Relaxed structures from a DFT study of a Si vacancy near the interface of SiO2 on the polar faces of 4H-SiC

They can include metastable forms and reference structures, such as a clean host or a free molecule. Learned potentials proposed many of the starting structures, and made any amorphous part.

A periodic cell (C91H8O63Si119, charge +1, net moment 1 μB), relaxed in r2SCAN:
281
Lattice="11.0972 0 0 -0.4268 11.089 0 -0.8096 0.6209 25.9901" pbc="T T T"
C 4.078 4.686 0.525
C 4.938 1.63 0.624
C 7.985 1.063 0.692
C 3.212 7.617 0.666
C 10.881 0.161 0.805
C 1.901 2.409 0.76
C 10.007 3.094 0.79
C 7.037 3.876 0.796
C 0.907 5.334 0.755
C 0.173 8.288 0.801
C 5.314 9.795 0.754
C 2.321 10.556 0.754
C 8.998 6.189 0.949
C 6.421 6.861 0.861
Si 7.1 10.3 1.084
Si 3.647 2.908 1.235
Si 2.739 5.868 1.198
Si 6.599 2.149 1.339
Si 5.759 5.098 1.349
Si 4.046 11.029 1.345
Si 1.495 0.681 1.4
Si 0.608 3.591 1.394
Si 4.947 8.075 1.376
Si 1.918 8.816 1.359
Si 10.067 9.552 1.449
Si 9.636 1.387 1.5
Si 8.71 4.276 1.467
Si -0.278 6.613 1.475
C 7.8 6.888 1.544
C 7.888 7.219 3.034
C 2.755 5.822 3.138
C 7.091 10.243 3.085
C 6.611 2.112 3.223
C 3.634 2.878 3.16
C 5.734 5.069 3.221
C 4.889 8.044 3.228
C 1.918 8.786 3.237
C 4.054 11.009 3.223
C 1.492 0.652 3.271
C 9.614 1.366 3.328
C 0.63 3.589 3.266
C 8.744 4.311 3.303
C -0.21 6.547 3.302
C 10.032 9.494 3.291
Si 6.203 0.374 3.817
Si 2.353 4.102 3.833
Si 4.453 6.311 3.839
Si 6.618 8.521 3.762
Si 3.209 1.157 3.862
Si 0.226 1.874 3.929
Si 8.307 2.584 3.912
Si 5.318 3.339 3.857
Si 10.462 4.814 3.913
Si 7.436 5.525 3.874
Si 1.511 7.053 3.866
Si 9.59 7.762 3.857
Si 3.623 9.287 3.868
Si 0.652 10.009 3.903
Si 8.742 10.721 3.882
C 6.195 0.378 5.72
C 5.327 3.348 5.746
C 2.356 4.101 5.737
C 7.454 5.576 5.744
C 4.463 6.316 5.73
C 9.579 7.777 5.74
C 6.623 8.527 5.679
C 3.204 1.149 5.758
C 0.213 1.874 5.796
C 8.307 2.603 5.778
C 10.456 4.824 5.777
C 1.502 7.053 5.751
C 3.623 9.279 5.754
C 0.64 10.008 5.783
C 8.736 10.732 5.76
Si 1.498 0.648 6.413
Si 9.592 1.369 6.392
Si 6.598 2.101 6.379
Si 3.626 2.867 6.397
Si 0.654 3.604 6.393
Si 8.742 4.334 6.382
Si 5.736 5.083 6.368
Si 2.771 5.821 6.392
Si -0.21 6.557 6.373
Si 7.876 7.304 6.364
Si 4.906 8.042 6.357
Si 1.924 8.776 6.4
Si 10.019 9.507 6.389
Si 7.034 10.244 6.377
Si 4.058 11 6.386
C 8.739 4.339 8.249
C 5.737 5.091 8.243
C -0.206 6.567 8.243
C 7.871 7.314 8.232
C 1.492 0.654 8.294
C 9.588 1.37 8.257
C 6.59 2.102 8.256
C 3.624 2.867 8.288
C 0.654 3.611 8.263
C 2.769 5.824 8.282
C 4.904 8.046 8.252
C 1.92 8.779 8.281
C 10.02 9.514 8.271
C 7.026 10.255 8.27
C 4.05 11.002 8.279
Si 7.001 3.836 8.843
Si 9.171 6.098 8.833
Si 7.883 0.894 8.916
Si 4.893 1.633 8.946
Si 1.92 2.385 8.935
Si 10.048 3.087 8.858
Si 4.042 4.59 8.926
Si 1.06 5.332 8.918
Si 6.175 6.814 8.893
Si 3.203 7.55 8.919
Si 0.208 8.285 8.905
Si 8.306 9.027 8.905
Si 5.322 9.765 8.921
Si 2.346 10.507 8.919
Si -0.653 11.246 8.911
C 10.057 3.083 10.714
C 6.991 3.834 10.69
C 9.168 6.108 10.679
C 7.884 0.907 10.823
C 1.915 2.398 10.834
C 4.045 4.597 10.828
C 1.057 5.333 10.822
C 6.173 6.817 10.787
C 3.203 7.556 10.822
C 0.2 8.284 10.792
C 8.302 9.032 10.797
C 5.318 9.771 10.823
C 2.337 10.512 10.803
C -0.66 11.26 10.798
C 4.887 1.638 10.87
Si 8.738 4.342 11.113
Si 1.48 0.662 11.414
Si 5.778 5.081 11.399
Si -0.252 6.551 11.409
Si 7.888 7.288 11.401
Si 1.904 8.788 11.424
Si 10.019 9.53 11.404
Si 7.027 10.267 11.448
Si 9.592 1.412 11.456
Si 6.613 2.151 11.458
Si 3.608 2.889 11.511
Si 0.61 3.612 11.464
Si 2.771 5.833 11.463
Si 4.909 8.05 11.473
Si 4.03 10.986 11.486
C 8.743 4.332 12.835
C 1.481 0.668 13.267
C 5.819 5.075 13.277
C -0.283 6.528 13.31
C 7.903 7.264 13.298
C 1.881 8.789 13.296
C 10.018 9.549 13.271
C 7.024 10.273 13.335
C 9.587 1.445 13.427
C 6.624 2.171 13.388
C 0.57 3.621 13.411
C 2.787 5.852 13.367
C 4.922 8.05 13.414
C 4.025 10.974 13.406
C 3.587 2.913 13.473
Si 7.64 5.43 13.813
Si 8.36 2.871 13.891
Si 10.2 4.786 13.864
Si 4.557 6.294 13.932
Si 1.425 7.067 13.906
Si 9.598 7.81 13.867
Si 0.619 10.037 13.89
Si 8.733 10.772 13.937
Si 6.174 0.424 13.974
Si 3.166 1.138 13.971
Si 0.228 1.869 13.986
Si 5.353 3.408 13.975
Si 6.665 8.523 13.981
Si 3.557 9.212 14.04
Si 2.249 4.19 14.055
C 8.725 4.398 15.161
H 1.263 7.145 15.352
O 9.537 7.95 15.499
O 0.659 10.21 15.535
O 6.066 0.447 15.589
O 2.951 1.015 15.601
O 0.426 1.666 15.644
O 5.519 3.632 15.605
O 4.789 6.167 15.561
O 6.99 8.572 15.614
O 8.739 10.526 15.57
O 1.987 4.483 15.671
O 3.314 8.952 15.656
Si 8.489 9.018 16.149
Si 1.515 0.547 16.218
H 8.705 4.442 16.247
Si 5.184 4.92 16.532
H 10.404 1.821 17.04
Si 6.203 0.805 17.146
Si 2.394 5.143 17.107
O 2.444 6.758 17.099
Si 3.057 8.263 17.119
O 7.44 1.832 17.315
O 3.874 4.57 17.416
O 4.863 1.559 17.69
O 6.271 5.306 17.66
O 8.753 8.993 17.72
O 1.601 0.429 17.82
O 4.519 8.219 17.794
O 10.026 1.613 17.907
O 6.027 10.471 17.9
O 2.041 9.112 18.059
O 1.489 4.616 18.342
Si 8.616 2.214 18.358
O 8.723 3.834 18.53
Si 5.55 9.109 18.647
O 8.948 6.533 18.735
Si 1.421 10.337 18.923
Si 8.374 8.035 18.963
O 6.761 8.117 19.05
Si 4.539 2.28 19.11
O 2.981 2.661 19.318
Si 5.877 5.084 19.259
O 5.479 3.531 19.434
Si 8.697 5.124 19.51
O 8.206 1.496 19.749
Si 1.864 3.761 19.681
H 4.825 5.985 19.719
O 0.023 10.036 19.674
O 4.809 9.563 20
O 2.454 10.717 20.126
O 4.976 1.174 20.195
O 0.516 3.048 20.235
O 7.216 5.279 20.151
O 9.007 8.635 20.314
Si 4 10.81 20.605
O 9.781 4.911 20.689
O 2.389 4.742 20.901
Si 10.057 9.734 20.853
Si 8.657 1.225 21.263
Si -0.527 3.647 21.334
O 9.223 11.031 21.359
O 9.508 2.518 21.768
O 0.922 6.731 21.837
O 7.29 1.029 22.134
O -0.271 9.087 22.135
Si 1.618 5.312 22.215
O 4.376 10.797 22.175
O 0.404 4.251 22.55
Si 0.124 7.706 22.848
Si 5.955 0.561 22.937
O 9.84 6.97 23.367
O 2.561 5.638 23.51
O 5.202 1.726 23.745
O 8.786 4.521 24.103
O 1.149 7.945 24.101
O 6.011 10.703 24.121
O 4.007 3.759 24.249
O 2.605 1.572 24.357
O 9.813 2.097 24.37
O 5.151 6.024 24.393
O 2.41 10.106 24.351
O -0.033 11.206 24.369
O 4.027 8.188 24.465
O 6.746 8.402 24.521
Si 3.692 5.261 24.616
Si 9.449 5.957 24.557
O 8.585 10.486 24.558
Si 4.045 2.244 24.717
Si 2.476 8.557 24.81
Si 10.061 0.596 24.949
Si 1.492 11.303 24.896
Si 8.796 3.177 25.039
Si 5.451 7.526 24.957
Si 7.1 9.945 24.984
O 7.449 2.192 25.299
O -0.209 5.762 25.326
O 8.272 6.639 25.516
H 1.007 3.022 25.655
H 6.271 4.497 25.694
H -0.661 8.877 25.697
H 4.402 10.392 25.655

A periodic cell (C91H8O63Si119, charge +2), relaxed in r2SCAN:
281
Lattice="11.0972 0 0 -0.4268 11.089 0 -0.8096 0.6209 25.9901" pbc="T T T"
C 4.07 4.686 0.515
C 4.937 1.632 0.617
C 7.981 1.077 0.686
C 1.892 2.418 0.745
C 0.895 5.344 0.743
C 3.205 7.62 0.654
C 5.328 9.788 0.744
C 2.325 10.562 0.742
C 10.87 0.171 0.781
C 9.999 3.105 0.78
C 7.028 3.882 0.788
C 0.154 8.292 0.774
C 8.981 6.21 0.935
C 6.41 6.857 0.851
Si 7.073 10.345 1.141
Si 3.643 2.912 1.229
Si 2.731 5.868 1.192
Si 6.588 2.16 1.341
Si 5.744 5.094 1.346
Si 4.053 11.037 1.342
Si 1.51 0.698 1.393
Si 0.6 3.602 1.389
Si 4.941 8.07 1.374
Si 1.935 8.824 1.354
Si 9.627 1.411 1.5
Si 8.697 4.278 1.464
Si -0.293 6.612 1.469
C 7.776 6.881 1.536
Si 10.187 9.604 1.459
C 7.872 7.225 3.018
C 2.746 5.827 3.128
C 7.082 10.255 3.094
C 6.604 2.119 3.22
C 3.625 2.881 3.152
C 5.723 5.074 3.214
C 4.879 8.047 3.221
C 1.908 8.791 3.225
C 4.048 11.013 3.215
C 1.484 0.659 3.257
C 9.608 1.376 3.321
C 0.622 3.596 3.257
C 8.735 4.319 3.294
C -0.219 6.553 3.289
C 9.996 9.496 3.252
Si 6.187 0.389 3.83
Si 2.346 4.107 3.832
Si 4.442 6.314 3.84
Si 9.575 7.753 3.848
Si 6.603 8.522 3.766
Si 3.204 1.164 3.862
Si 0.22 1.884 3.929
Si 8.297 2.594 3.915
Si 5.307 3.345 3.859
Si 10.455 4.818 3.912
Si 7.422 5.523 3.875
Si 1.503 7.055 3.863
Si 3.617 9.292 3.87
Si 0.656 10.021 3.899
Si 8.728 10.742 3.887
C 6.186 0.383 5.721
C 5.319 3.352 5.742
C 2.349 4.104 5.731
C 7.446 5.581 5.738
C 4.454 6.32 5.725
C 1.493 7.056 5.742
C 9.569 7.783 5.724
C 6.613 8.531 5.673
C 3.613 9.283 5.748
C 3.195 1.151 5.752
C 0.206 1.879 5.79
C 8.3 2.608 5.774
C 10.449 4.829 5.77
C 0.624 10.01 5.768
C 8.729 10.737 5.753
Si 1.489 0.655 6.412
Si 9.586 1.375 6.396
Si 6.591 2.107 6.385
Si 3.618 2.871 6.399
Si 0.647 3.61 6.395
Si 8.735 4.339 6.384
Si 5.727 5.087 6.371
Si 2.763 5.823 6.394
Si -0.217 6.561 6.372
Si 7.867 7.308 6.364
Si 4.896 8.045 6.36
Si 1.915 8.777 6.399
Si 10.007 9.51 6.391
Si 7.025 10.248 6.381
Si 4.048 11.004 6.391
C 8.733 4.342 8.245
C 5.731 5.095 8.24
C -0.213 6.571 8.237
C 7.866 7.317 8.226
C 4.897 8.049 8.249
C 1.485 0.655 8.288
C 9.582 1.373 8.254
C 6.584 2.105 8.255
C 3.617 2.869 8.285
C 0.648 3.614 8.259
C 2.762 5.827 8.277
C 1.912 8.783 8.274
C 10.014 9.516 8.265
C 7.02 10.258 8.266
C 4.043 11.005 8.277
Si 6.995 3.839 8.845
Si 9.165 6.1 8.834
Si 7.878 0.897 8.92
Si 4.887 1.635 8.95
Si 1.914 2.388 8.937
Si 10.043 3.09 8.86
Si 4.036 4.593 8.928
Si 1.054 5.335 8.919
Si 6.169 6.816 8.895
Si 3.196 7.552 8.92
Si 0.201 8.287 8.906
Si 8.3 9.03 8.907
Si 5.316 9.768 8.924
Si 2.339 10.509 8.922
Si -0.659 11.249 8.913
C 10.053 3.084 10.713
C 6.987 3.836 10.689
C 9.164 6.109 10.676
C 7.881 0.908 10.822
C 1.91 2.399 10.832
C 4.041 4.598 10.826
C 1.053 5.334 10.82
C 6.17 6.819 10.784
C 3.199 7.558 10.819
C 0.197 8.285 10.789
C 8.299 9.034 10.795
C 5.314 9.772 10.822
C 2.333 10.514 10.802
C -0.664 11.261 10.796
C 4.883 1.639 10.868
Si 8.734 4.344 11.114
Si 1.476 0.664 11.418
Si 5.774 5.082 11.402
Si -0.256 6.552 11.411
Si 7.884 7.289 11.403
Si 1.9 8.789 11.428
Si 10.016 9.532 11.407
Si 9.589 1.414 11.461
Si 6.609 2.152 11.462
Si 3.604 2.89 11.513
Si 0.606 3.613 11.468
Si 2.767 5.834 11.466
Si 4.906 8.05 11.475
Si 7.023 10.268 11.452
Si 4.027 10.987 11.49
C 8.741 4.332 12.836
C 1.479 0.669 13.269
C 5.817 5.074 13.277
C -0.284 6.528 13.308
C 7.902 7.265 13.296
C 1.88 8.789 13.298
C 10.018 9.55 13.272
C 7.022 10.273 13.337
C 9.586 1.445 13.43
C 6.622 2.17 13.388
C 0.568 3.62 13.414
C 2.785 5.852 13.367
C 4.921 8.048 13.413
C 4.023 10.973 13.407
C 3.585 2.913 13.47
Si 7.638 5.431 13.813
Si 8.358 2.872 13.893
Si 10.197 4.786 13.866
Si 4.556 6.292 13.936
Si 1.423 7.066 13.909
Si 9.597 7.81 13.867
Si 0.619 10.038 13.896
Si 8.732 10.772 13.941
Si 6.171 0.424 13.979
Si 3.166 1.139 13.973
Si 0.227 1.868 13.996
Si 5.351 3.406 13.976
Si 6.664 8.522 13.982
Si 3.557 9.21 14.043
Si 2.248 4.189 14.058
C 8.722 4.4 15.16
H 1.262 7.142 15.356
O 9.539 7.949 15.496
O 0.667 10.21 15.541
O 6.056 0.451 15.594
O 2.957 1.02 15.603
O 5.516 3.623 15.605
O 4.793 6.16 15.564
O 6.992 8.569 15.614
O 8.739 10.524 15.572
O 0.43 1.661 15.654
O 1.993 4.48 15.673
O 3.321 8.944 15.658
Si 1.526 0.545 16.227
H 8.701 4.444 16.246
Si 8.492 9.016 16.15
Si 5.188 4.911 16.535
H 10.409 1.79 17.075
Si 2.401 5.136 17.11
O 2.45 6.752 17.104
Si 3.073 8.253 17.122
Si 6.212 0.785 17.155
O 7.441 1.823 17.321
O 3.88 4.562 17.422
O 4.874 1.507 17.744
O 6.278 5.29 17.662
O 8.765 8.985 17.719
O 1.63 0.426 17.83
O 4.536 8.204 17.795
O 10.022 1.577 17.937
O 6.063 10.446 17.889
O 2.069 9.108 18.07
O 1.498 4.6 18.345
Si 8.614 2.198 18.369
O 8.738 3.817 18.533
Si 5.575 9.091 18.642
O 8.968 6.519 18.732
Si 1.457 10.334 18.934
Si 8.393 8.021 18.958
O 6.78 8.096 19.053
Si 4.556 2.257 19.151
O 2.997 2.647 19.34
Si 5.888 5.069 19.26
O 5.497 3.514 19.444
Si 8.707 5.113 19.505
Si 1.876 3.747 19.682
H 4.833 5.966 19.724
O 0.055 10.034 19.679
O 8.185 1.493 19.767
O 4.847 9.563 19.997
O 0.528 3.034 20.241
O 7.229 5.269 20.15
O 2.488 10.695 20.152
O 4.979 1.179 20.277
O 9.033 8.624 20.308
Si 4.037 10.787 20.636
O 9.79 4.901 20.69
Si 10.076 9.73 20.839
O 2.392 4.736 20.905
Si 8.672 1.212 21.264
Si -0.521 3.637 21.329
O 9.243 11.025 21.352
O 9.518 2.507 21.774
O 0.919 6.725 21.84
O -0.263 9.094 22.138
O 7.335 0.986 22.184
Si 1.613 5.303 22.209
O 4.457 10.72 22.209
O 0.402 4.245 22.555
Si 0.121 7.707 22.837
Si 5.564 11.625 22.971
O 9.83 6.985 23.367
O 2.553 5.632 23.513
O 5.199 1.707 23.733
O 8.767 4.528 24.095
O 1.142 7.95 24.101
O 4.036 3.762 24.245
O 6.051 10.767 24.249
O 2.42 10.112 24.344
O 2.609 1.587 24.352
O 9.802 2.106 24.364
O 5.149 6.026 24.383
O -0.018 11.223 24.353
Si 9.438 5.962 24.542
O 4.029 8.198 24.463
O 6.743 8.404 24.508
O 8.631 10.467 24.527
Si 3.69 5.258 24.603
Si 4.055 2.247 24.704
Si 2.473 8.56 24.794
Si 10.075 0.608 24.913
Si 5.443 7.522 24.946
Si 1.506 11.313 24.879
Si 8.782 3.188 25.027
Si 7.17 9.914 24.964
O 7.438 2.196 25.299
O -0.224 5.766 25.319
O 8.252 6.635 25.51
H 1.001 3.033 25.639
H 4.422 10.394 25.647
H 6.259 4.498 25.686
H -0.65 8.893 25.67

A periodic cell (C91H8O63Si119, charge +3, net moment 1 μB), relaxed in r2SCAN:
281
Lattice="11.0972 0 0 -0.4268 11.089 0 -0.8096 0.6209 25.9901" pbc="T T T"
O 9.644 5.685 0.379
C 4.157 4.649 0.522
C 4.967 1.646 0.642
C 3.225 7.61 0.635
C 7.998 1.018 0.728
C 7.13 3.924 0.731
C 1.108 5.234 0.747
C 0.171 8.228 0.748
C 2.331 10.537 0.737
C 10.857 0.049 0.768
C 1.942 2.347 0.751
C 10.093 2.972 0.79
C 6.379 6.97 0.817
C 8.187 8.822 0.817
C 5.308 9.832 0.775
Si 3.676 2.898 1.246
Si 2.848 5.835 1.187
Si 6.631 2.182 1.337
Si 8.849 4.235 1.303
Si 5.834 5.158 1.318
Si -0.116 6.506 1.332
Si 1.915 8.8 1.328
Si 7.007 10.337 1.292
Si 1.482 0.629 1.377
Si 0.684 3.524 1.406
Si 4.883 8.131 1.362
Si 9.972 9.433 1.395
Si 4.038 11.057 1.357
Si 9.674 1.309 1.505
C 7.54 7.651 1.507
C 7.839 7.366 2.968
C 2.768 5.841 3.122
C 1.483 0.664 3.25
C 6.614 2.169 3.213
C 3.639 2.9 3.162
C 8.775 4.401 3.158
C 5.739 5.112 3.184
C -0.256 6.552 3.173
C 4.877 8.085 3.217
C 1.903 8.801 3.206
C 10.013 9.529 3.247
C 7.038 10.332 3.184
C 4.043 11.042 3.23
C 9.618 1.388 3.325
C 0.645 3.596 3.263
Si 5.322 3.389 3.841
Si 2.362 4.122 3.829
Si 7.44 5.62 3.763
Si 4.456 6.345 3.828
Si 1.495 7.069 3.814
Si 9.569 7.818 3.797
Si 6.56 8.619 3.824
Si 6.172 0.453 3.859
Si 3.194 1.183 3.857
Si 0.229 1.888 3.925
Si 8.316 2.646 3.855
Si 10.468 4.837 3.862
Si 3.599 9.318 3.863
Si 0.632 10.029 3.874
Si 8.735 10.761 3.9
C 6.176 0.429 5.742
C 8.307 2.653 5.735
C 5.321 3.388 5.731
C 2.349 4.127 5.729
C 10.45 4.852 5.733
C 7.458 5.619 5.67
C 4.458 6.347 5.716
C 1.48 7.071 5.71
C 9.572 7.801 5.693
C 6.604 8.564 5.705
C 3.609 9.307 5.744
C 3.191 1.178 5.75
C 0.21 1.899 5.788
C 0.627 10.032 5.756
C 8.729 10.765 5.765
Si 8.735 4.378 6.345
Si 5.743 5.119 6.341
Si -0.226 6.579 6.347
Si 7.875 7.327 6.342
Si 1.49 0.671 6.399
Si 9.587 1.41 6.377
Si 6.594 2.153 6.37
Si 3.619 2.898 6.385
Si 0.644 3.63 6.377
Si 2.761 5.846 6.372
Si 4.885 8.069 6.36
Si 1.907 8.798 6.375
Si 10.012 9.531 6.367
Si 7.021 10.287 6.381
Si 4.04 11.032 6.385
C 9.578 1.406 8.25
C 8.73 4.367 8.227
C 5.741 5.118 8.229
C -0.222 6.585 8.23
C 7.871 7.331 8.222
C 4.891 8.07 8.248
C 10.012 9.535 8.246
C 1.485 0.678 8.281
C 6.585 2.141 8.254
C 3.613 2.895 8.278
C 0.638 3.635 8.255
C 2.762 5.849 8.265
C 1.909 8.799 8.258
C 7.013 10.281 8.262
C 4.036 11.024 8.273
Si 7.007 3.873 8.844
Si 9.159 6.103 8.84
Si 7.873 0.918 8.892
Si 4.876 1.656 8.923
Si 1.908 2.411 8.925
Si 10.031 3.128 8.857
Si 4.041 4.618 8.912
Si 1.056 5.353 8.903
Si 6.166 6.838 8.879
Si 3.19 7.572 8.909
Si 0.199 8.306 8.88
Si 8.301 9.052 8.88
Si 5.308 9.788 8.912
Si 2.332 10.526 8.907
Si -0.657 11.267 8.879
C 10.035 3.114 10.743
C 6.998 3.858 10.716
C 9.155 6.094 10.714
C 7.873 0.919 10.8
C 4.858 1.648 10.849
C 1.902 2.423 10.836
C 4.047 4.618 10.826
C 1.055 5.349 10.81
C 6.165 6.839 10.772
C 3.192 7.574 10.813
C 0.193 8.303 10.762
C 8.299 9.056 10.768
C 5.305 9.788 10.815
C 2.323 10.528 10.793
C -0.655 11.27 10.769
Si 8.724 4.347 11.223
Si 1.477 0.683 11.41
Si 9.601 1.401 11.383
Si 6.573 2.149 11.385
Si 5.774 5.113 11.407
Si -0.243 6.577 11.382
Si 7.876 7.321 11.372
Si 1.894 8.804 11.415
Si 10.016 9.542 11.378
Si 7.014 10.274 11.43
Si 3.598 2.913 11.509
Si 0.604 3.64 11.477
Si 2.767 5.852 11.46
Si 4.897 8.065 11.466
Si 4.011 10.993 11.48
C 8.715 4.288 13.038
C 7.902 7.317 13.241
C 10.022 9.563 13.242
C 1.471 0.693 13.266
C 6.565 2.131 13.339
C 5.83 5.109 13.295
C -0.269 6.568 13.254
C 1.873 8.805 13.288
C 7.01 10.28 13.321
C 9.601 1.393 13.393
C 0.555 3.652 13.449
C 2.781 5.866 13.366
C 4.913 8.06 13.409
C 3.998 10.974 13.403
C 3.593 2.93 13.478
Si 8.291 2.631 13.566
Si 9.604 7.834 13.829
Si 10.246 4.899 13.925
Si 7.63 5.561 13.868
Si 4.544 6.311 13.946
Si 1.423 7.088 13.897
Si 0.616 10.054 13.889
Si 8.725 10.732 13.922
Si 6.134 0.391 13.973
Si 3.156 1.152 13.985
Si 0.233 1.887 14.01
Si 5.355 3.437 13.977
Si 6.655 8.534 13.963
Si 3.542 9.212 14.045
Si 2.254 4.207 14.072
C 8.913 5.234 15.283
H 1.239 7.142 15.344
O 9.558 7.975 15.456
O 0.656 10.211 15.532
O 6.034 0.49 15.58
O 2.931 1.03 15.612
O 5.584 3.638 15.598
O 4.79 6.158 15.569
O 7.001 8.556 15.589
O 8.732 10.521 15.554
O 0.399 1.648 15.662
O 1.981 4.482 15.68
O 3.31 8.935 15.656
Si 8.496 9.009 16.139
Si 1.506 0.535 16.247
H 8.909 5.325 16.365
Si 5.197 4.912 16.543
Si 2.403 5.123 17.124
O 2.452 6.737 17.098
Si 3.067 8.242 17.128
Si 6.198 0.768 17.161
H 10.384 1.749 17.171
O 7.425 1.807 17.33
O 3.882 4.53 17.399
O 6.275 5.295 17.675
O 8.781 8.938 17.701
O 4.861 1.456 17.789
O 4.529 8.194 17.798
O 6.079 10.408 17.831
O 1.177 11.483 17.849
O 9.976 1.496 18.009
O 2.059 9.091 18.07
Si 8.572 2.148 18.423
O 1.504 4.588 18.358
O 8.72 3.767 18.568
Si 5.587 9.076 18.626
O 8.964 6.465 18.725
Si 8.397 7.974 18.943
O 6.785 8.065 19.02
Si 1.463 10.306 18.965
Si 4.55 2.232 19.19
Si 5.881 5.05 19.274
O 2.997 2.651 19.371
O 5.508 3.489 19.428
Si 8.697 5.072 19.532
Si 1.854 3.734 19.706
H 4.813 5.933 19.736
O 0.088 9.977 19.747
O 8.101 1.43 19.804
O 4.897 9.582 19.984
O 0.504 2.999 20.231
O 7.219 5.255 20.167
O 2.521 10.662 20.16
O 4.964 1.182 20.343
O 9.036 8.571 20.291
O 9.774 4.859 20.72
Si 4.065 10.768 20.67
O 2.318 4.731 20.939
Si 10.065 9.667 20.868
Si 8.633 1.137 21.293
Si -0.549 3.568 21.334
O 9.229 10.97 21.344
O 9.471 2.453 21.757
O 0.763 6.614 21.993
O -0.36 9.005 22.204
O 4.492 10.635 22.238
O 7.346 0.874 22.272
Si 1.546 5.219 22.282
O 0.36 4.123 22.594
Si 0.058 7.671 22.975
Si 5.613 11.44 23.087
O 2.533 5.508 23.558
O 9.79 7.036 23.727
O 5.253 1.475 23.925
O 1.165 7.946 24.139
O 4.178 3.699 24.22
O 9.776 2.013 24.316
O 8.747 4.543 24.277
O 2.442 10.123 24.333
O 6.141 10.482 24.296
O 0.007 11.208 24.332
O 2.63 1.598 24.372
O 5.122 6.002 24.422
O 6.868 8.079 24.351
O 4.043 8.216 24.355
O 8.699 10.323 24.482
Si 3.711 5.167 24.618
Si 4.097 2.199 24.745
Si 9.601 5.838 24.777
Si 2.51 8.574 24.778
Si 5.423 7.522 24.881
Si 7.314 9.572 24.888
Si 1.52 11.315 24.878
Si 9.649 11.605 24.9
Si 8.816 3.081 25.063
O 7.463 2.113 25.334
O 0.019 5.556 25.32
H 1.04 2.995 25.647
H 6.278 4.505 25.629
H -0.636 8.888 25.645
H 4.464 10.463 25.675
